Relaxed structures: amorphous Si63B29Al8 oxynitride with 63% N

A learned potential made each cell by melting and quenching, and DFT then relaxed it at 0 K.

A cell of the glass, with its volume free (Al3B12N37O21Si27), relaxed in r2SCAN+rVV10:
100
Lattice="10.4066 0 0 0 10.4066 0 0 0 10.4066" pbc="T T T"
O 7.934 7.7 0.07
O 0.506 5.032 0.217
B 5.24 1.672 0.464
N 3.766 9.451 0.739
B 5.152 9.817 0.725
N 0.062 8.186 0.771
O 9.291 1.308 0.929
O 5.272 4.64 1.144
N 3.906 6.614 1.113
B 5.128 5.924 1.55
Si 7.128 7.855 1.486
N 6.125 9.208 1.604
O 5.583 1.861 1.782
Si 0.483 4.826 1.821
Si 3.601 8.145 1.766
O 9.559 3.939 2.069
N 6.295 6.521 2.207
Si 10.032 1.234 2.435
O 8.416 8.085 2.406
O 1.868 4.348 2.485
Si 0.284 8.558 2.466
N 1.126 1.816 2.695
O 0.242 6.188 2.743
O 2.084 8.327 2.67
O 10.123 10.036 2.677
Si 5.001 1.897 3.316
O 3.717 2.824 3.299
Si 2.104 2.932 3.337
N 4.351 8.239 3.302
Si 5.707 9.464 3.285
Si 8.972 3.566 3.547
N 8.805 1.856 3.608
N 4.638 0.285 3.775
Si 6.763 5.966 3.792
N 7.656 4.516 3.886
B 3.074 8.511 3.859
Si 8.449 8.531 3.987
N 7.296 9.887 3.976
B 0.234 6.662 4.055
N 10.181 8.031 4.071
Si 7.536 1.133 4.523
N 6.199 2.321 4.473
O 10.046 4.083 4.648
O 5.553 5.23 4.704
N 7.46 7.289 4.654
B 0.884 4.436 5.002
N 1.879 3.414 5.083
Si 6.542 3.915 5.075
N 0.934 5.965 5.198
N 2.767 8.924 5.155
Si 3.955 10.223 5.336
O 3.276 1.221 5.755
Al 2.166 7.425 6.035
O 7.634 0.95 6.176
Si 7.936 7.399 6.288
N 5.27 9.638 6.279
Si 2.26 2.347 6.358
O 8.721 8.821 6.402
N 7.089 4 6.722
N 8.872 6.08 6.782
Si 0.11 6.182 6.84
O 0.65 7.762 6.945
Si 6.365 0.352 7.04
N 1.12 1.316 7.238
N 3.107 6.361 7.214
N 6.657 7.03 7.374
N 5.572 1.756 7.62
N 3.13 3.272 7.582
Si 5.694 8.451 7.579
Al 9.885 9.291 7.71
Si 7.5 5.473 7.76
N 0.847 5.06 7.933
Si 6.637 2.979 8.02
Si 2.631 4.881 7.994
B 1.875 0.405 8.142
B 0.021 1.61 8.148
O 6.732 9.621 8.183
B 3.325 7.244 8.335
Si 4.072 2.05 8.438
N 3.215 0.647 8.501
N 9.474 0.561 8.504
N 4.307 8.221 8.494
N 1.387 9.57 8.751
N 6.25 4.488 9.018
O 9.788 7.947 9.037
N 10.298 2.722 9.119
Si 10.266 4.412 9.208
N 8.591 4.964 9.165
Al 3.313 9.494 9.376
N 7.607 2.572 9.47
B 7.609 4.021 9.57
N 3.437 5.087 9.561
N 2.345 7.26 9.61
Si 0.979 8.245 9.691
Si 9.061 1.66 9.774
N 4.53 2.592 10.021
Si 4.841 4.235 10.048
O 5.513 0.442 10.304
B 3.154 6.26 10.32
B 9.266 7.939 10.362

A cell of the glass, with its volume free (Al4B12N36O22Si26), relaxed in r2SCAN+rVV10:
100
Lattice="10.3002 0 0 0 10.3002 0 0 0 10.3002" pbc="T T T"
O 6.956 0.953 0.128
N 3.733 8.341 0.076
N 9.927 9.896 0.295
B 0.943 0.222 0.393
N 1.164 3.475 0.379
N 6.456 7.217 0.462
B 7.828 7.651 0.471
Si 5.397 8.625 0.474
O 3.799 2.601 0.822
Si 2.803 7.21 0.765
Si 5.185 3.352 0.923
Si 10.194 4.293 1.194
O 4.954 4.936 1.336
Al 2.224 2.459 1.458
N 1.492 0.784 1.589
O 8.328 8.205 1.636
Si 6.68 0.844 1.72
Si 5.95 6.185 1.723
Si 9.222 9.543 1.847
N 5.797 9.654 1.82
N 6.081 2.434 2.149
N 9.028 3.449 2.189
O 7.265 5.49 2.344
N 8.24 0.576 2.422
N 2.647 7.045 2.43
N 0.699 5.183 2.477
N 5.085 7.4 2.607
B 5.86 8.693 2.91
O 0.133 9.239 2.914
Si 9.043 1.962 3.045
B 1.696 6.099 2.986
Si 1.115 0.251 3.162
O 2.091 3.025 3.303
Si 7.742 4.241 3.306
B 3.84 7.352 3.349
B 5.468 2.83 3.432
O 0.061 1.385 3.773
O 4.383 2.151 3.87
Si 1.1 4.307 3.97
N 6.097 3.902 4.132
N 2.435 0.288 4.208
O 8.195 2.7 4.243
N 6.443 8.765 4.154
Si 2.895 1.917 4.434
N 1.936 5.721 4.371
O 8.528 5.166 4.53
N 3.833 7.562 4.801
O 0.197 3.809 5.175
B 8.24 6.308 5.336
Si 7.13 9.659 5.358
Al 5.625 7.657 5.52
Al 8.847 3.542 5.65
B 5.987 3.795 5.553
Si 2.455 6.809 5.563
O 9.34 7.034 5.746
O 1.364 8.136 5.708
N 8.916 9.651 5.687
O 2.278 2.651 5.771
N 6.986 1.044 5.871
N 6.93 6.411 5.884
Al 2.907 9.844 5.935
O 4.273 0.661 6.08
Si 10.058 8.435 6.234
N 4.863 3.296 6.371
O 7.176 3.893 6.373
Si 5.432 1.648 6.523
Si 8.518 0.694 6.684
N 6.227 8.962 6.665
N 1.542 0.454 6.837
Si 1.099 2.036 6.757
N 9.506 2.084 6.775
N 2.806 5.936 6.973
Si 6.779 5.421 7.27
Si 4.007 4.591 7.47
N 3.131 8.944 7.84
N 0.135 8.831 7.921
N 5.308 5.472 7.955
O 5.941 1.337 8.136
Si 1.638 9.711 8.134
Si 6.459 9.802 8.056
B 9.644 2.571 8.196
N 8.179 5.274 8.218
O 0.384 6.1 8.178
N 8.123 0.003 8.283
N 0.746 2.821 8.288
Si 1.955 5.746 8.437
N 2.74 4.199 8.712
B 4.012 8.847 8.942
N 8.482 2.847 9.024
Si 9.295 6.268 9.034
Si 9.288 9.257 9.105
N 5.401 9.277 9.204
Si 6.972 2.089 9.298
B 1.602 3.439 9.295
B 8.514 4.31 9.267
O 1.697 0.221 9.547
N 8.636 7.743 9.557
O 6.072 3.318 9.863
O 1.96 6.411 10.003
N 9.259 5.057 10.269

A cell of the glass, with its volume free (Al3B12N37O21Si27), relaxed in r2SCAN+rVV10:
100
Lattice="10.4014 0 0 0 10.4014 0 0 0 10.4014" pbc="T T T"
B 4.35 8.621 0.139
O 0.795 0.406 0.338
Si 10.034 5.668 0.44
O 7.225 2.69 0.542
N 9.129 9.4 0.555
N 1.283 5.159 0.673
B 9.886 0.226 0.785
N 6.723 0.314 0.981
N 3.643 5.624 0.956
Si 7.438 9.165 1.029
Si 5.125 4.794 1.109
O 4.98 8.702 1.303
O 9.241 1.255 1.424
N 3.122 0.985 1.46
B 3.909 2.086 1.597
Si 7.655 1.682 1.725
O 9.337 6.385 1.703
N 4.601 3.203 1.927
Si 2.333 5.391 2.079
O 5.924 5.822 2.054
Al 5.486 7.475 2.429
O 1.808 9.081 2.391
N 7.296 8.284 2.619
Si 2.358 0.148 2.9
Si 8.66 7.097 2.975
N 7.141 2.322 3.145
N 1.762 6.472 3.274
O 1.106 0.985 3.4
N 2.999 4.588 3.51
Si 1.184 8.032 3.475
Si 4.367 3.59 3.691
O 7.971 5.872 3.739
O 4.496 8.075 3.725
N 9.877 8.054 3.735
O 8.167 0.094 3.937
Si 7.207 9.23 4.145
B 4.519 9.367 4.192
N 3.455 10.343 4.188
O 5.593 4.425 4.309
B 2.539 5.722 4.312
Si 7.802 1.651 4.494
O 4.011 2.393 4.685
Si 6.947 5.209 4.782
N 5.763 9.831 4.771
O 1.804 8.456 4.921
B 9.379 8.717 4.936
Al 0.317 0.958 4.955
N 9.349 2.17 4.974
B 9.272 3.523 5.29
N 8.031 8.266 5.317
Si 3.324 1.121 5.495
O 0.066 4.225 5.451
N 7.928 4.115 5.659
N 2.846 6.092 5.71
N 10.039 9.742 5.67
N 6.266 6.409 5.826
N 1.757 1.195 6.104
N 6.874 1.65 6.077
Si 2.283 7.614 6.161
Si 5.889 0.254 6.33
O 2.459 3.653 6.556
Si 6.953 7.86 6.6
Si 0.912 3.875 6.799
N 4.355 0.805 6.88
Si 7.071 3.209 6.851
Al 3.656 4.801 6.921
B 6.188 5.839 7.144
O 0.714 7.711 7.11
O 3.221 8.453 7.185
O 6.373 9.31 7.169
Si 10.23 9.265 7.219
N 5.636 4.433 7.372
Si 1.393 1.28 7.757
N 0.316 2.615 7.901
N 0.243 5.041 7.905
N 6.722 6.841 8.038
O 8.966 8.769 8.104
O 0.652 10.248 8.16
B 4.105 1.002 8.328
N 7.967 3.335 8.307
Si 0.623 6.588 8.394
Si 9.644 3.765 8.624
B 5.083 4.479 8.832
N 3.678 4.639 8.798
Si 3.301 8.068 8.774
N 2.733 1.215 8.865
N 2.222 6.752 8.939
N 5.194 0.934 9.268
B 6.244 7.502 9.253
N 4.842 7.76 9.449
N 9.99 6.96 9.665
Si 8.917 8.262 9.678
Si 7.515 3.831 9.896
N 5.938 4.579 9.985
Si 2.691 5.442 9.955
N 7.259 8.032 10.138
N 3.087 9.197 10.067
N 9.142 4.374 10.186
Si 2.374 0.339 10.337
B 5.943 0.674 10.285

A cell of the glass, with its volume free (Al3B13N36O22Si26), relaxed in r2SCAN+rVV10:
100
Lattice="10.6321 0 0 0 10.6321 0 0 0 10.6321" pbc="T T T"
N 9.988 1.801 0.052
O 0.652 5.441 0.125
O 2.722 8.575 0.062
O 5.993 0.363 0.204
N 7.111 6.389 0.218
Si 2.57 10.192 0.175
N 0.989 0.15 0.258
N 8.761 4.187 0.365
B 7.918 7.466 0.735
O 4.452 2.461 0.769
N 5.718 4.474 0.855
B 0.057 1.016 1.037
N 9.314 7.09 0.977
N 7.248 8.771 1.09
Si 4.897 0.966 1.243
N 4.587 7.105 1.163
O 3.547 0.069 1.368
Si 5.9 6.079 1.402
B 4.993 3.476 1.568
B 10.351 7.494 1.906
B 4.166 7.939 2.223
N 0.398 8.71 2.33
N 10.388 0.978 2.422
O 10.348 3.697 2.454
N 0.606 6.516 2.575
N 5.646 1.182 2.726
O 7.927 2.176 2.68
B 1.481 7.707 2.703
N 2.873 8.023 2.861
Si 6.74 9.052 2.871
B 7.086 1.117 2.967
Si 9.531 2.374 3.044
N 4.859 3.48 3.027
N 6.445 5.971 3.016
N 5.042 8.694 3.126
Si 0.251 10.154 3.176
Si 10.588 5.11 3.312
N 7.496 10.497 3.513
B 5.04 2.164 3.644
Si 7.845 6.562 3.721
B 3.808 8.355 3.931
O 1.706 10.455 3.907
Si 5.452 4.804 4.037
N 9.035 5.478 3.996
N 7.834 8.203 4.04
N 0.995 4.616 4.574
N 9.506 2.698 4.731
N 4.315 5.691 4.734
Si 8.374 9.798 4.831
N 10.066 10.114 4.751
O 6.594 4.09 4.947
O 4.833 1.776 4.956
Al 8.303 4.091 5.093
Si 0.952 0.12 5.337
Si 0.409 3.117 5.297
N 3.484 7.993 5.275
B 3.57 6.497 5.496
O 1.174 1.717 5.601
Si 1.146 5.451 6.082
O 7.806 10.203 6.32
Si 3.146 9.112 6.445
Si 4.979 1.2 6.485
O 0 6.527 6.548
O 1.726 9.934 6.48
N 2.668 5.952 6.602
O 0.643 3.937 6.747
O 8.549 4.59 6.697
N 4.462 10.215 6.811
N 6.462 1.429 7.334
B 7.25 0.228 7.492
N 4.037 2.246 7.524
O 4.776 4.681 7.853
O 3.24 8.445 7.926
O 9.243 8.387 7.921
Al 5.702 3.174 8.011
Si 3.405 5.396 8.032
Si 10.115 7.04 8.026
Si 8.542 4.424 8.259
Al 0.703 3.403 8.392
Si 4.295 9.598 8.448
Si 2.969 1.449 8.452
B 8.969 9.616 8.454
N 1.379 1.782 8.631
O 10.044 10.479 8.559
O 1.929 4.658 8.728
N 9.628 3.237 8.842
N 7.604 10.083 8.794
N 9.266 5.886 8.937
O 0.841 7.264 8.919
N 7.031 4.014 8.951
N 3.38 0.118 9.354
Si 0.225 0.87 9.501
N 3.336 6.335 9.505
N 5.258 8.712 9.552
Si 1.661 6.075 9.659
Si 6.615 9.609 10.234
B 9.409 3.043 10.253
Si 4.05 7.659 10.291
Si 7.123 4.622 10.51
Si 9.631 5.643 10.628

A cell of the glass, with its volume free (Al4B12N36O22Si26), relaxed in r2SCAN+rVV10:
100
Lattice="10.3323 0 0 0 10.3323 0 0 0 10.3323" pbc="T T T"
N 1.892 0.782 0.388
N 5.252 1.936 0.372
O 7.045 4.128 0.525
N 6.935 9.811 0.545
Si 5.375 3.621 0.613
B 3.659 6.045 0.624
N 8.154 7.782 0.669
N 0.686 3.062 0.878
N 4.127 9.857 1.008
Si 5.586 0.439 1.088
B 0.871 1.638 1.137
B 6.893 8.42 1.062
O 4.695 5.156 1.161
B 2.728 10.207 1.178
Al 1.593 7.828 1.293
N 3.322 7.161 1.397
B 8.056 4.003 1.644
N 9.097 4.987 1.7
O 5.84 7.861 1.71
Si 8.986 6.785 1.817
O 0.196 7.119 1.921
Si 4.296 8.422 1.973
N 1.984 9.36 2.148
Si 0.304 4.126 2.19
N 0.139 1.09 2.28
N 7.932 2.714 2.313
O 5.288 3.421 2.419
O 1.74 4.852 2.548
N 5.723 0.845 2.77
Si 5.033 5.051 2.825
Si 6.478 2.307 3.114
O 6.548 5.425 3.054
Si 1.315 0.199 3.16
Si 9.306 1.981 3.22
O 8.233 7.254 3.209
O 4.358 9.027 3.525
N 2.811 1.021 3.679
N 10.153 3.373 3.656
Si 4.412 0.341 3.786
N 3.916 5.815 3.807
Si 2.266 5.183 4.081
O 8.386 1.053 4.242
Si 7.242 6.408 4.188
O 6.355 2.857 4.633
B 4.434 6.857 4.7
N 0.711 0.195 4.786
O 2.696 3.841 4.899
Al 9.86 4.684 4.879
N 0.949 5.869 4.86
N 5.837 7.122 4.938
N 8.213 5.475 5.182
Si 2.24 0.822 5.308
N 4.854 1.035 5.31
B 5.317 2.429 5.449
B 0.187 9.406 5.563
N 3.43 7.366 5.662
B 2.54 8.529 5.74
Si 8.303 0.581 5.842
B 3.233 3.163 5.941
N 1.128 8.372 5.863
O 3.031 9.799 5.887
N 9.148 9.419 6.033
N 4.668 3.369 6.32
Si 0.836 6.749 6.318
N 2.401 2.062 6.445
O 10.105 4.178 6.535
O 6.875 0.39 6.58
O 8.962 1.846 6.587
Si 5.721 7.461 6.663
Si 5.23 0.19 6.764
Si 8.257 5.856 6.841
B 3.425 6.567 6.909
O 5.183 8.943 7.07
N 9.68 6.841 7.179
N 7.297 7.249 7.166
Si 8.664 8.263 7.239
Si 9.12 3.239 7.328
N 4.755 6.211 7.365
Al 5.526 4.55 7.483
N 2.099 6.369 7.458
N 7.592 4.435 7.664
N 4.35 1.022 8.102
Si 2.619 1.586 8.081
O 1.529 0.333 8.267
O 8.371 9.168 8.535
O 6.872 2.164 8.711
N 2.301 3.188 8.919
Si 5.303 2.058 9.01
N 9.555 3.08 8.961
Si 1.711 6.487 9.115
N 4.794 3.797 9.195
Al 7.818 3.521 9.308
B 3.31 4.168 9.27
O 0.565 5.346 9.537
Si 0.685 3.69 9.587
N 1.45 8.116 9.743
Si 1.103 9.849 9.66
N 3.043 5.53 9.808
Si 8.447 9.272 10.131
O 9.895 10.01 10.242

A cell of the glass, with its volume free (Al3B12N37O21Si27), relaxed in r2SCAN+rVV10:
100
Lattice="10.5933 0 0 0 10.5933 0 0 0 10.5933" pbc="T T T"
Si 1.113 4.488 0.001
N 8.157 6.492 0.2
N 0.19 1.083 0.337
Si 9.729 2.446 0.363
N 4.396 9.26 0.418
B 5.345 10.222 0.707
B 2.044 7.843 0.843
B 7.229 1.393 0.883
B 3.614 3.463 0.948
N 2.566 4.553 0.933
N 6.334 0.337 1.092
N 10.538 3.767 1.071
N 5.957 6.847 1.181
B 9.869 0.596 1.343
N 8.639 1.454 1.291
O 1.429 8.973 1.269
Al 4.493 7.853 1.639
N 2.611 6.969 1.836
Si 7.587 7.147 1.777
B 2.808 5.522 1.929
O 4.492 3.421 2.054
O 7.921 8.741 2.085
O 1.465 2.448 2.422
B 0.568 3.471 2.373
N 10.154 10.306 2.48
Si 1.169 9.733 2.683
N 2.47 0.14 3.185
O 8.088 6.468 3.219
Si 8.78 9.61 3.186
N 3.325 5.324 3.279
N 4.154 8.251 3.405
Si 4.222 3.878 3.588
O 0.286 4.124 3.567
Si 2.135 1.736 3.725
Si 3.041 6.959 3.718
O 5.063 0.189 3.773
O 1.23 8.635 3.913
Si 3.799 9.838 3.928
O 7.933 0.216 4.036
O 3.371 2.635 4.249
O 9.122 8.57 4.379
O 8.972 2.838 4.576
N 5.519 4.239 4.561
Si 8.645 7.045 4.678
Al 6.3 0.073 4.898
N 0.893 1.784 4.926
Si 10.534 3.268 4.93
Si 8.33 1.518 5.208
N 2.349 6.985 5.33
O 9.85 6.21 5.395
Si 1.844 8.7 5.465
N 3.298 9.624 5.599
B 6.047 4.436 5.695
N 6.771 1.586 5.803
N 7.555 7.128 5.991
N 5.991 9.379 6.21
Si 0.574 0.786 6.305
N 9.418 0.843 6.317
O 0.826 9.7 6.296
N 0.077 4.003 6.496
Si 2.598 5.937 6.744
O 2.573 4.272 6.851
N 6.629 4.704 6.928
Si 10.317 5.644 6.886
Si 4.446 9.791 6.852
Si 7.077 8.428 7.017
O 4.695 0.736 7.292
Si 7.539 6.054 7.306
Si 6.067 1.623 7.356
N 4.04 6.36 7.439
N 1.206 1.635 7.65
Si 1.364 3.337 7.552
N 1.139 6.445 7.575
Si 8.697 0.311 7.741
N 8.333 9.219 7.819
B 5.106 6.853 7.907
N 9.023 5.822 8.091
N 5.462 2.959 8.17
B 5.979 4.242 8.157
O 4.181 8.967 8.237
N 6.447 7.16 8.292
N 7.46 1.256 8.37
B 9.54 9.071 8.609
O 10.031 10.431 8.694
O 1.231 3.74 9.144
Si 1.09 7.151 9.16
N 10.164 8.015 9.245
Al 1.001 0.77 9.325
B 7.776 2.202 9.429
O 2.383 10.396 9.399
O 9.069 2.727 9.474
N 5.93 4.822 9.514
Si 3.351 9.188 9.646
Si 9.448 6.481 9.697
Si 5.34 3.034 9.915
N 2.432 7.755 9.989
N 0.4 5.986 10.237
Si 6.518 6.192 10.279
N 3.837 2.702 10.416
N 6.849 2.453 10.507
